Relaxed structures from a DFT study of Ge on B's site at the coherent twin boundary on (111) in BN (F-43m)

They can include metastable forms and reference structures, such as a clean host or a free molecule. Learned potentials proposed many of the starting structures, and made any amorphous part.

A guest at one site (B191GeN192, charge +1), relaxed in r2SCAN:
384
Lattice="7.6573 -4.4209 0 0 8.8419 0 0 0 33.382" pbc="T T T"
N 3.829 -2.211 1.533
N 6.381 -2.21 1.533
N 0.001 0 1.531
N 2.552 0 1.533
N 5.104 0 1.531
N 1.276 2.21 1.533
N 3.829 2.21 1.533
N 6.382 2.21 1.533
N 0 4.421 1.533
N 2.552 4.42 1.531
N 5.105 4.421 1.533
N 1.276 6.631 1.533
B 5.105 -2.948 2.045
B 1.276 -0.737 2.043
B 3.829 -0.737 2.043
B 6.379 -0.736 2.042
B 0 1.473 2.043
B 2.552 1.473 2.043
B 5.105 1.473 2.043
B 1.276 3.684 2.043
B 3.829 3.684 2.043
B 6.383 3.685 2.042
B 0 5.894 2.045
B 2.552 5.892 2.042
N 5.105 -2.948 3.62
N 1.277 -0.738 3.617
N 3.828 -0.738 3.617
N 6.376 -0.734 3.614
N 0 1.474 3.617
N 2.552 1.473 3.619
N 5.105 1.474 3.617
N 1.275 3.684 3.617
N 3.83 3.684 3.617
N 6.386 3.687 3.614
N 0 5.894 3.62
N 2.552 5.889 3.614
B 6.383 -3.683 4.129
B 5.103 -1.473 4.129
B 7.648 -1.469 4.119
B 1.275 0.736 4.124
B 3.83 0.736 4.124
B 6.38 0.738 4.129
B 2.552 2.948 4.124
B 5.114 2.952 4.119
B 1.276 5.155 4.129
B 3.829 5.155 4.129
B 0.002 7.368 4.129
B 2.552 7.357 4.119
N 6.384 -3.68 5.707
N 5.1 -1.474 5.707
N 7.639 -1.463 5.684
N 1.275 0.736 5.708
N 3.83 0.736 5.708
N 6.378 0.74 5.707
N 2.552 2.949 5.708
N 5.123 2.958 5.684
N 1.274 5.153 5.707
N 3.831 5.153 5.707
N 2.552 7.347 5.684
N 0.005 7.368 5.707
B 6.37 -2.207 6.219
B 2.552 -0.042 6.176
B 5.107 -0.001 6.224
B 7.649 0.008 6.219
B 1.24 2.231 6.176
B 3.865 2.231 6.176
B 6.392 2.214 6.219
B 2.552 4.423 6.224
B 5.113 4.429 6.219
B 7.655 4.42 6.224
B 1.274 6.62 6.219
B 3.831 6.62 6.219
N 2.552 -0.178 7.738
N 1.122 2.299 7.738
N 3.983 2.299 7.738
N 6.353 -2.203 7.8
N 0.005 0.002 7.801
N 5.1 0.002 7.801
N 7.636 0.021 7.8
N 6.41 2.218 7.8
N 2.552 4.415 7.801
N 5.126 4.442 7.8
N 1.269 6.603 7.8
N 3.836 6.603 7.8
B 5.105 -2.948 8.33
B 7.594 -2.937 8.327
B 3.851 -0.798 8.327
B 6.372 -0.732 8.333
Ge 2.552 1.473 8.341
B 5.168 1.484 8.327
B 1.235 3.733 8.327
B 3.87 3.733 8.327
B 6.39 3.689 8.333
B 0 5.894 8.33
B 2.552 5.884 8.333
B 1.254 8.044 8.327
N 5.105 -2.948 9.911
N 7.655 -2.943 9.911
N 3.826 -0.741 9.911
N 6.377 -0.735 9.909
N 5.107 1.478 9.911
N 1.272 3.683 9.911
N 3.833 3.683 9.911
N 6.385 3.686 9.909
N 0 5.894 9.911
N 2.552 5.89 9.909
N 1.279 8.101 9.911
N 2.552 1.473 10.101
B 6.374 -2.206 10.446
B 5.107 -0.001 10.443
B 7.65 0.004 10.446
B 6.389 2.214 10.446
B 2.552 4.423 10.443
B 5.112 4.425 10.446
B 7.656 4.42 10.443
B 1.276 6.623 10.446
B 3.829 6.623 10.446
B 2.552 -0.037 10.5
B 1.245 2.228 10.5
B 3.86 2.228 10.5
N 6.379 -2.209 12
N 0.002 0.001 11.998
N 2.552 -0.018 12.028
N 5.103 0.001 11.998
N 7.654 0.001 12
N 1.261 2.219 12.028
N 3.844 2.219 12.028
N 6.384 2.212 12
N 2.552 4.419 11.998
N 5.108 4.422 12
N 1.277 6.628 12
N 3.828 6.628 12
B 6.381 -3.682 12.529
B 5.103 -1.475 12.529
B 7.647 -1.468 12.544
B 1.27 0.733 12.543
B 3.835 0.733 12.543
B 6.381 0.739 12.529
B 2.552 2.954 12.543
B 5.115 2.953 12.544
B 1.275 5.156 12.529
B 3.83 5.156 12.529
B 0.002 7.367 12.529
B 2.552 7.356 12.544
N 6.382 -3.683 14.082
N 5.104 -1.474 14.082
N 7.652 -1.471 14.089
N 1.275 0.736 14.088
N 3.83 0.736 14.088
N 6.38 0.737 14.082
N 2.552 2.949 14.088
N 5.11 2.95 14.089
N 1.276 5.156 14.082
N 3.829 5.156 14.082
N 0.001 7.368 14.082
N 2.552 7.362 14.089
B 5.105 -2.948 14.61
B 7.655 -2.947 14.614
B 3.829 -0.74 14.614
B 6.379 -0.736 14.613
B 2.552 1.473 14.614
B 5.107 1.474 14.614
B 1.274 3.685 14.614
B 3.831 3.685 14.614
B 6.384 3.685 14.613
B 0 5.894 14.61
B 2.552 5.891 14.613
B 1.276 8.102 14.614
N 5.105 -2.948 16.162
N 3.829 -0.738 16.164
N 6.379 -0.736 16.164
N -0.001 1.474 16.164
N 2.552 1.473 16.164
N 5.105 1.474 16.164
N 1.276 3.684 16.164
N 3.829 3.684 16.164
N 6.383 3.685 16.164
N 0 5.894 16.162
N 2.552 5.892 16.164
N 1.276 8.104 16.164
B 6.38 -2.21 16.69
B 0 0 16.691
B 2.552 -0.001 16.69
B 5.105 0 16.691
B 1.276 2.21 16.69
B 3.829 2.21 16.69
B 6.382 2.21 16.69
B -0.001 4.421 16.69
B 2.552 4.42 16.691
B 5.106 4.421 16.69
B 1.276 6.63 16.69
B 3.829 6.63 16.69
N 3.829 -2.211 18.243
N 6.381 -2.211 18.243
N 0 0 18.244
N 2.552 0 18.243
N 5.105 0 18.244
N 1.276 2.21 18.243
N 3.829 2.21 18.243
N 6.381 2.21 18.243
N 0 4.421 18.243
N 2.552 4.42 18.244
N 5.105 4.421 18.243
N 1.276 6.631 18.243
B 6.381 -3.684 18.768
B 2.552 -1.474 18.768
B 5.105 -1.474 18.768
B 1.276 0.737 18.768
B 3.829 0.737 18.768
B 6.381 0.737 18.768
B 0 2.947 18.768
B 2.552 2.947 18.768
B 5.105 2.947 18.768
B 1.276 5.157 18.768
B 3.829 5.157 18.768
B 0 7.368 18.768
N 6.381 -3.684 20.323
N 2.552 -1.474 20.323
N 5.105 -1.474 20.323
N 1.276 0.737 20.323
N 3.829 0.737 20.323
N 6.381 0.737 20.323
N 0 2.947 20.323
N 2.552 2.947 20.323
N 5.105 2.947 20.323
N 1.276 5.157 20.323
N 3.829 5.157 20.323
N 0 7.368 20.323
B 5.105 -2.948 20.846
B 1.276 -0.737 20.846
B 3.829 -0.737 20.846
B 6.381 -0.737 20.846
B 0 1.473 20.846
B 2.552 1.473 20.846
B 5.105 1.473 20.846
B 1.276 3.684 20.846
B 3.829 3.684 20.846
B 6.381 3.684 20.846
B 0 5.894 20.846
B 2.552 5.894 20.846
N 5.105 -2.948 22.403
N 1.276 -0.737 22.403
N 3.829 -0.737 22.403
N 6.381 -0.737 22.403
N 0 1.473 22.403
N 2.552 1.473 22.403
N 5.105 1.473 22.403
N 1.276 3.684 22.403
N 3.829 3.684 22.403
N 6.381 3.684 22.403
N 0 5.894 22.403
N 2.552 5.894 22.403
B 3.829 -2.211 22.924
B 6.381 -2.211 22.924
B 0 0 22.924
B 2.552 0 22.924
B 5.105 0 22.924
B 1.276 2.21 22.924
B 3.829 2.21 22.924
B 6.381 2.21 22.924
B 0 4.421 22.924
B 2.552 4.421 22.924
B 5.105 4.421 22.924
B 1.276 6.631 22.924
N 3.829 -2.211 24.483
N 6.381 -2.211 24.483
N 0 0 24.483
N 2.552 0 24.483
N 5.105 0 24.483
N 1.276 2.21 24.483
N 3.829 2.21 24.483
N 6.381 2.21 24.483
N 0 4.421 24.483
N 2.552 4.421 24.483
N 5.105 4.421 24.483
N 1.276 6.631 24.483
B 6.381 -3.684 25.007
B 2.552 -1.474 25.007
B 5.105 -1.474 25.007
B 1.276 0.737 25.007
B 3.829 0.737 25.007
B 6.381 0.737 25.007
B 0 2.947 25.007
B 2.552 2.947 25.007
B 5.105 2.947 25.007
B 1.276 5.157 25.007
B 3.829 5.157 25.007
B 0 7.368 25.007
N 6.381 -3.684 26.582
N 2.552 -1.474 26.582
N 5.105 -1.474 26.582
N 1.276 0.737 26.582
N 3.829 0.737 26.582
N 6.381 0.737 26.582
N 0 2.947 26.582
N 2.552 2.947 26.582
N 5.105 2.947 26.582
N 1.276 5.158 26.582
N 3.829 5.158 26.582
N 0 7.368 26.582
B 3.829 -2.211 27.102
B 6.381 -2.211 27.102
B 0 0 27.102
B 2.552 0 27.102
B 5.105 0 27.102
B 1.276 2.21 27.102
B 3.829 2.21 27.102
B 6.381 2.21 27.102
B 0 4.421 27.102
B 2.552 4.421 27.102
B 5.105 4.421 27.102
B 1.276 6.631 27.102
N 3.829 -2.211 28.665
N 6.381 -2.211 28.665
N 0 0 28.665
N 2.552 0 28.665
N 5.105 0 28.665
N 1.276 2.21 28.665
N 3.829 2.21 28.665
N 6.381 2.21 28.665
N 0 4.421 28.665
N 2.552 4.421 28.665
N 5.105 4.421 28.665
N 1.276 6.631 28.665
B 5.105 -2.948 29.181
B 1.276 -0.737 29.181
B 3.829 -0.737 29.181
B 6.381 -0.737 29.181
B 0 1.473 29.181
B 2.552 1.473 29.181
B 5.105 1.473 29.181
B 1.276 3.684 29.181
B 3.829 3.684 29.181
B 6.381 3.684 29.181
B 0 5.894 29.181
B 2.552 5.894 29.181
N 5.105 -2.948 30.748
N 1.276 -0.737 30.748
N 3.829 -0.737 30.748
N 6.381 -0.737 30.748
N 0 1.473 30.748
N 2.552 1.473 30.747
N 5.105 1.473 30.748
N 1.276 3.684 30.748
N 3.829 3.684 30.748
N 6.381 3.684 30.748
N 0 5.894 30.748
N 2.552 5.894 30.748
B 6.381 -3.684 31.262
B 2.552 -1.474 31.262
B 5.105 -1.474 31.262
B 1.276 0.737 31.262
B 3.829 0.737 31.262
B 6.381 0.737 31.262
B 0 2.947 31.262
B 2.552 2.947 31.262
B 5.105 2.947 31.262
B 1.276 5.158 31.262
B 3.829 5.158 31.262
B 0 7.368 31.262
N 6.381 -3.684 32.831
N 2.552 -1.474 32.831
N 5.105 -1.474 32.831
N 1.276 0.737 32.83
N 3.828 0.737 32.83
N 6.381 0.737 32.831
N 0 2.947 32.831
N 2.552 2.947 32.83
N 5.105 2.947 32.831
N 1.276 5.157 32.831
N 3.829 5.157 32.831
N 0 7.368 32.831
B 3.829 -2.211 33.343
B 6.381 -2.211 33.343
B 0 0 33.342
B 2.552 0 33.343
B 5.105 0 33.342
B 1.276 2.21 33.343
B 3.829 2.21 33.343
B 6.381 2.21 33.343
B 0 4.421 33.343
B 2.552 4.42 33.342
B 5.105 4.421 33.343
B 1.276 6.631 33.343

A guest at one site (B191GeN192, charge +1), relaxed in r2SCAN:
384
Lattice="7.6573 -4.4209 0 0 8.8419 0 0 0 33.382" pbc="T T T"
N 3.829 -2.211 1.534
N 6.381 -2.211 1.534
N 0 0 1.534
N 2.552 0 1.534
N 5.105 0 1.533
N 1.276 2.21 1.534
N 3.828 2.21 1.534
N 6.381 2.211 1.534
N 0 4.421 1.534
N 2.552 4.421 1.533
N 5.105 4.421 1.534
N 1.276 6.632 1.534
B 5.105 -2.948 2.046
B 1.276 -0.737 2.046
B 3.829 -0.737 2.046
B 6.381 -0.737 2.046
B 0 1.473 2.046
B 2.552 1.473 2.046
B 5.105 1.474 2.046
B 1.276 3.684 2.046
B 3.829 3.684 2.046
B 6.381 3.684 2.046
B 0 5.895 2.046
B 2.552 5.895 2.046
N 5.105 -2.948 3.618
N 1.276 -0.737 3.619
N 3.828 -0.737 3.617
N 6.381 -0.737 3.617
N 0 1.473 3.619
N 2.552 1.473 3.618
N 5.105 1.474 3.617
N 1.276 3.684 3.617
N 3.829 3.684 3.617
N 6.381 3.684 3.619
N 0 5.895 3.618
N 2.552 5.894 3.617
B 6.381 -3.684 4.129
B 2.553 -1.474 4.128
B 5.104 -1.473 4.127
B 1.276 0.736 4.129
B 3.829 0.737 4.127
B 6.381 0.736 4.127
B 0 2.948 4.128
B 2.553 2.948 4.127
B 5.104 2.947 4.128
B 1.276 5.157 4.127
B 3.828 5.158 4.127
B 0 7.369 4.129
N 6.381 -3.684 5.707
N 2.554 -1.474 5.701
N 5.103 -1.473 5.7
N 1.276 0.737 5.707
N 3.83 0.738 5.7
N 6.381 0.735 5.7
N 0 2.949 5.701
N 2.554 2.948 5.7
N 5.104 2.946 5.701
N 1.276 5.156 5.7
N 3.827 5.159 5.7
N 0 7.368 5.707
B 3.829 -2.211 6.213
B 6.377 -2.205 6.208
B 0 0 6.214
B 2.559 0.001 6.208
B 5.105 0 6.212
B 1.28 2.215 6.208
B 3.828 2.21 6.213
B 6.379 2.204 6.208
B 0 4.421 6.213
B 2.552 4.421 6.212
B 5.098 4.422 6.208
B 1.278 6.625 6.208
N 3.831 -2.212 7.792
N 6.375 -2.2 7.778
N 0 0 7.817
N 2.565 0 7.778
N 5.105 0 7.787
N 1.282 2.221 7.778
N 3.826 2.209 7.792
N 6.375 2.2 7.778
N 0 4.424 7.792
N 2.552 4.421 7.787
N 5.092 4.421 7.778
N 1.282 6.621 7.778
B 5.104 -2.947 8.306
B 1.319 -0.762 8.268
B 3.841 -0.74 8.309
B 6.377 -0.725 8.309
B 0 1.524 8.268
B 2.553 1.474 8.306
B 5.096 1.464 8.31
B 1.28 3.696 8.31
B 3.816 3.681 8.309
B 6.338 3.659 8.268
B 0 5.894 8.306
B 2.561 5.885 8.309
N 1.437 -0.83 9.839
N 0 1.66 9.839
N 6.22 3.591 9.839
N 5.11 -2.95 9.897
N 3.859 -0.742 9.903
N 6.371 -0.708 9.903
N 2.547 1.471 9.897
N 5.085 1.45 9.903
N 1.286 3.713 9.903
N 3.798 3.678 9.903
N 0 5.9 9.897
N 2.572 5.871 9.903
B 3.836 -2.215 10.431
B 6.354 -2.151 10.428
Ge 0 0 10.419
B 2.617 -0.007 10.428
B 5.105 0 10.433
B 3.822 2.206 10.431
B 6.343 2.157 10.428
B 1.303 2.27 10.428
B 0 4.429 10.431
B 2.552 4.421 10.433
B 5.04 4.414 10.428
B 1.315 6.578 10.428
N 3.83 -2.211 11.995
N 6.381 -2.207 11.997
N 2.555 -0.001 11.997
N 5.105 0 11.999
N 1.276 2.213 11.997
N 3.827 2.21 11.995
N 6.378 2.209 11.997
N 0 4.422 11.995
N 2.552 4.421 11.999
N 5.102 4.42 11.997
N 1.279 6.63 11.997
N 0 0 12.18
B 2.557 -1.477 12.529
B 5.1 -1.47 12.53
B 3.835 0.739 12.53
B 6.38 0.73 12.53
B 5.1 2.944 12.529
B 0 2.953 12.529
B 2.557 2.951 12.53
B 1.277 5.151 12.53
B 3.823 5.16 12.53
B 6.351 -3.667 12.58
B 1.306 0.754 12.58
B 0 7.334 12.58
N 6.366 -3.676 14.11
N 2.552 -1.474 14.083
N 5.102 -1.473 14.085
N 1.291 0.745 14.11
N 3.831 0.738 14.085
N 6.381 0.734 14.085
N 0 2.947 14.083
N 2.555 2.948 14.085
N 5.105 2.947 14.083
N 1.276 5.155 14.085
N 3.827 5.159 14.085
N 0 7.351 14.11
B 5.095 -2.942 14.627
B 1.282 -0.74 14.626
B 3.829 -0.735 14.614
B 6.379 -0.737 14.614
B 0 1.481 14.626
B 2.562 1.479 14.627
B 5.106 1.472 14.614
B 1.278 3.683 14.614
B 3.828 3.686 14.614
B 6.375 3.68 14.626
B 0 5.884 14.627
B 2.551 5.893 14.614
N 5.1 -2.945 16.173
N 1.278 -0.738 16.171
N 3.828 -0.736 16.166
N 6.381 -0.738 16.166
N 0 1.475 16.171
N 2.557 1.476 16.173
N 5.106 1.474 16.166
N 1.277 3.683 16.166
N 3.829 3.685 16.166
N 6.38 3.683 16.171
N 0 5.889 16.173
N 2.551 5.895 16.166
B 3.826 -2.209 16.698
B 6.379 -2.209 16.698
B 0 0 16.698
B 2.555 0.001 16.698
B 5.105 0 16.694
B 1.278 2.212 16.698
B 3.831 2.212 16.698
B 6.381 2.208 16.698
B 0 4.418 16.698
B 2.552 4.421 16.694
B 5.103 4.422 16.698
B 1.276 6.629 16.698
N 3.827 -2.21 18.249
N 6.381 -2.21 18.248
N 0 0 18.248
N 2.553 0 18.248
N 5.105 0 18.247
N 1.277 2.211 18.248
N 3.83 2.211 18.249
N 6.381 2.21 18.248
N 0 4.419 18.249
N 2.552 4.421 18.247
N 5.104 4.421 18.248
N 1.276 6.631 18.248
B 6.381 -3.684 18.774
B 2.552 -1.474 18.775
B 5.104 -1.473 18.774
B 1.277 0.737 18.774
B 3.829 0.737 18.774
B 6.381 0.736 18.774
B 0 2.947 18.775
B 2.553 2.948 18.774
B 5.105 2.947 18.775
B 1.276 5.157 18.774
B 3.828 5.158 18.774
B 0 7.368 18.774
N 6.381 -3.684 20.327
N 2.552 -1.474 20.328
N 5.105 -1.474 20.327
N 1.276 0.737 20.327
N 3.829 0.737 20.327
N 6.381 0.736 20.327
N 0 2.947 20.328
N 2.553 2.947 20.327
N 5.105 2.947 20.328
N 1.276 5.157 20.327
N 3.828 5.158 20.327
N 0 7.368 20.327
B 5.105 -2.947 20.852
B 1.276 -0.737 20.852
B 3.829 -0.737 20.852
B 6.381 -0.737 20.852
B 0 1.474 20.852
B 2.553 1.474 20.852
B 5.105 1.474 20.852
B 1.276 3.684 20.852
B 3.829 3.684 20.852
B 6.381 3.684 20.852
B 0 5.894 20.852
B 2.552 5.895 20.852
N 5.105 -2.947 22.407
N 1.276 -0.737 22.408
N 3.829 -0.737 22.407
N 6.381 -0.737 22.407
N 0 1.474 22.408
N 2.552 1.474 22.407
N 5.105 1.474 22.407
N 1.276 3.684 22.407
N 3.829 3.684 22.407
N 6.381 3.684 22.408
N 0 5.894 22.407
N 2.552 5.895 22.407
B 3.829 -2.211 22.93
B 6.381 -2.211 22.93
B 0 0 22.93
B 2.552 0 22.93
B 5.105 0 22.93
B 1.276 2.21 22.93
B 3.829 2.21 22.93
B 6.381 2.21 22.93
B 0 4.421 22.93
B 2.552 4.421 22.93
B 5.105 4.421 22.93
B 1.276 6.631 22.93
N 3.829 -2.211 24.487
N 6.381 -2.211 24.487
N 0 0 24.487
N 2.552 0 24.487
N 5.105 0 24.487
N 1.276 2.21 24.487
N 3.829 2.21 24.487
N 6.381 2.21 24.487
N 0 4.421 24.487
N 2.552 4.421 24.487
N 5.105 4.421 24.487
N 1.276 6.631 24.487
B 6.381 -3.684 25.013
B 2.552 -1.474 25.013
B 5.105 -1.474 25.013
B 1.276 0.737 25.013
B 3.829 0.737 25.013
B 6.381 0.737 25.013
B 0 2.947 25.013
B 2.552 2.947 25.013
B 5.105 2.947 25.013
B 1.276 5.158 25.013
B 3.829 5.158 25.013
B 0 7.368 25.013
N 6.381 -3.684 26.585
N 2.552 -1.474 26.585
N 5.105 -1.474 26.585
N 1.276 0.737 26.585
N 3.829 0.737 26.585
N 6.381 0.737 26.585
N 0 2.947 26.585
N 2.552 2.947 26.585
N 5.105 2.947 26.585
N 1.276 5.158 26.585
N 3.829 5.158 26.585
N 0 7.368 26.585
B 3.829 -2.211 27.107
B 6.381 -2.211 27.107
B 0 0 27.107
B 2.552 0 27.107
B 5.105 0 27.107
B 1.276 2.21 27.107
B 3.829 2.21 27.107
B 6.381 2.21 27.107
B 0 4.421 27.107
B 2.552 4.421 27.107
B 5.105 4.421 27.107
B 1.276 6.631 27.107
N 3.829 -2.211 28.668
N 6.381 -2.211 28.668
N 0 0 28.668
N 2.552 0 28.668
N 5.105 0 28.668
N 1.276 2.21 28.668
N 3.829 2.21 28.668
N 6.381 2.21 28.668
N 0 4.421 28.668
N 2.552 4.421 28.668
N 5.105 4.421 28.668
N 1.276 6.631 28.668
B 5.105 -2.947 29.186
B 1.276 -0.737 29.186
B 3.829 -0.737 29.186
B 6.381 -0.737 29.186
B 0 1.474 29.186
B 2.552 1.474 29.186
B 5.105 1.474 29.186
B 1.276 3.684 29.186
B 3.829 3.684 29.186
B 6.381 3.684 29.186
B 0 5.895 29.186
B 2.552 5.895 29.186
N 5.105 -2.947 30.75
N 1.276 -0.737 30.75
N 3.829 -0.737 30.75
N 6.381 -0.737 30.75
N 0 1.474 30.75
N 2.552 1.474 30.75
N 5.105 1.474 30.75
N 1.276 3.684 30.75
N 3.829 3.684 30.75
N 6.381 3.684 30.75
N 0 5.895 30.75
N 2.552 5.895 30.75
B 6.381 -3.684 31.266
B 2.552 -1.474 31.266
B 5.105 -1.474 31.266
B 1.276 0.737 31.266
B 3.829 0.737 31.266
B 6.381 0.737 31.266
B 0 2.947 31.266
B 2.552 2.947 31.266
B 5.105 2.947 31.266
B 1.276 5.158 31.266
B 3.829 5.158 31.266
B 0 7.368 31.266
N 6.381 -3.684 32.833
N 2.552 -1.474 32.833
N 5.105 -1.474 32.833
N 1.276 0.737 32.833
N 3.829 0.737 32.833
N 6.381 0.737 32.833
N 0 2.947 32.833
N 2.552 2.947 32.833
N 5.105 2.947 32.833
N 1.276 5.158 32.833
N 3.829 5.158 32.833
N 0 7.368 32.833
B 3.829 -2.211 33.347
B 6.381 -2.211 33.347
B 0 0 33.347
B 2.552 0 33.347
B 5.105 0 33.347
B 1.276 2.21 33.347
B 3.828 2.21 33.347
B 6.381 2.21 33.347
B 0 4.421 33.347
B 2.552 4.421 33.347
B 5.105 4.421 33.347
B 1.276 6.631 33.347
